Relaxed structures from a DFT study of gaseous InMe2(iBu); name: isobutyldimethylindium

They can include metastable forms and fragments. An ion may have rearranged or come apart. Learned potentials proposed many of the starting structures.

The neutral form of InMe2(iBu) (6 C, 15 H and 1 In atoms, singlet), relaxed in ωB97X-D3(BJ):
22
pbc="F F F"
In 0.928 0.955 -0.325
C 2.077 2.248 -1.612
H 1.572 3.225 -1.705
H 3.077 2.439 -1.189
H 2.197 1.831 -2.624
C 0.968 1.363 1.791
H 1.722 0.717 2.271
H 1.247 2.408 1.992
H 0.002 1.155 2.275
C -0.395 -2.12 0.83
C -1.127 -1.439 -0.33
C -2.237 -0.521 0.187
C -0.154 -0.678 -1.239
H -1.086 -2.715 1.45
H 0.394 -2.795 0.462
H 0.081 -1.372 1.488
H -1.612 -2.237 -0.926
H -1.819 0.282 0.821
H -2.971 -1.073 0.797
H -2.781 -0.044 -0.646
H 0.603 -1.367 -1.656
H -0.686 -0.264 -2.114

The cation of InMe2(iBu) (6 C, 15 H and 1 In atoms, charge +1, doublet), relaxed in ωB97X-D3(BJ):
22
pbc="F F F"
In -1.073 -1.027 0.671
C -0.092 -2.766 1.306
H 0.964 -2.543 1.515
H -0.57 -3.157 2.215
H -0.15 -3.525 0.511
C -2.538 0.466 0.54
H -3.482 0.075 0.949
H -2.228 1.342 1.127
H -2.688 0.763 -0.507
C 1.589 0.596 0.599
C 1.131 0.697 -0.865
C 0.4 2.009 -1.156
C 0.388 -0.52 -1.325
H 2.103 -0.353 0.815
H 2.275 1.417 0.852
H 0.734 0.711 1.3
H 2.058 0.677 -1.481
H 1.047 2.868 -0.925
H -0.511 2.108 -0.544
H 0.111 2.081 -2.215
H 0.893 -1.493 -1.259
H -0.359 -0.426 -2.124

The anion of InMe2(iBu) (6 C, 15 H and 1 In atoms, charge -1, doublet), relaxed in ωB97X-D3(BJ):
22
pbc="F F F"
In -1.577 -1.236 -0.044
C -0.776 -2.494 1.612
H -0.245 -1.863 2.35
H -1.581 -3.031 2.143
H -0.061 -3.244 1.23
C -2.567 0.557 0.837
H -3.433 0.27 1.46
H -1.857 1.112 1.48
H -2.927 1.249 0.055
C 1.751 1.409 -1.783
C 0.718 0.815 -0.812
C 1.348 0.628 0.573
C 0.099 -0.492 -1.326
H 1.303 1.582 -2.776
H 2.161 2.371 -1.421
H 2.597 0.711 -1.919
H -0.095 1.559 -0.702
H 1.791 1.566 0.953
H 2.147 -0.134 0.531
H 0.602 0.28 1.304
H 0.884 -1.272 -1.393
H -0.281 -0.343 -2.353
